Relaxed crystal structures

PtSnS (Pca21), relaxed in HSE06:
{"group": "Pca2_1", "cell": {"a": 6.134, "b": 6.142, "c": 6.112}, "sites": [["Pt", "4a", 0.9914, 0.2664, 0], ["Sn", "4a", 0.6169, 0.8671, 0.613], ["S", "4a", 0.381, 0.6287, 0.3785]]}

HgPtS2 (C2/m), relaxed in HSE06:
{"group": "C2/m", "cell": {"a": 9.052, "b": 3.513, "c": 6.324, "beta": 108.18}, "sites": [["Pt", "2a", 0, 0, 0], ["Hg", "2d", 0, 0.5, 0.5], ["S", "4i", 0.6281, 0, 0.2253]]}

HgPtS2 (P21/c), relaxed in HSE06:
{"group": "P2_1/c", "cell": {"a": 6.068, "b": 4.674, "c": 6.449, "beta": 111.14}, "sites": [["Hg", "2a", 0, 0, 0], ["Pt", "2d", 0.5, 0, 0.5], ["S", "4e", 0.2976, 0.3241, 0.2189]]}

HgPt2S3 (I-4m2), relaxed in HSE06:
{"group": "I-4m2", "cell": {"a": 3.639, "c": 18.75}, "sites": [["Hg", "2a", 0, 0, 0], ["Pt", "4e", 0, 0, 0.3279], ["S", "4f", 0, 0.5, 0.0939], ["S", "2c", 0, 0.5, 0.25]]}

HgPtSeS (Cm), relaxed in HSE06:
{"group": "Cm", "cell": {"a": 9.328, "b": 3.588, "c": 6.333, "beta": 106.48}, "sites": [["Pt", "2a", 0, 0, 0], ["Hg", "2a", 0.4961, 0, 0.4842], ["S", "2a", 0.6265, 0, 0.2116], ["Se", "2a", 0.3611, 0, 0.771]]}
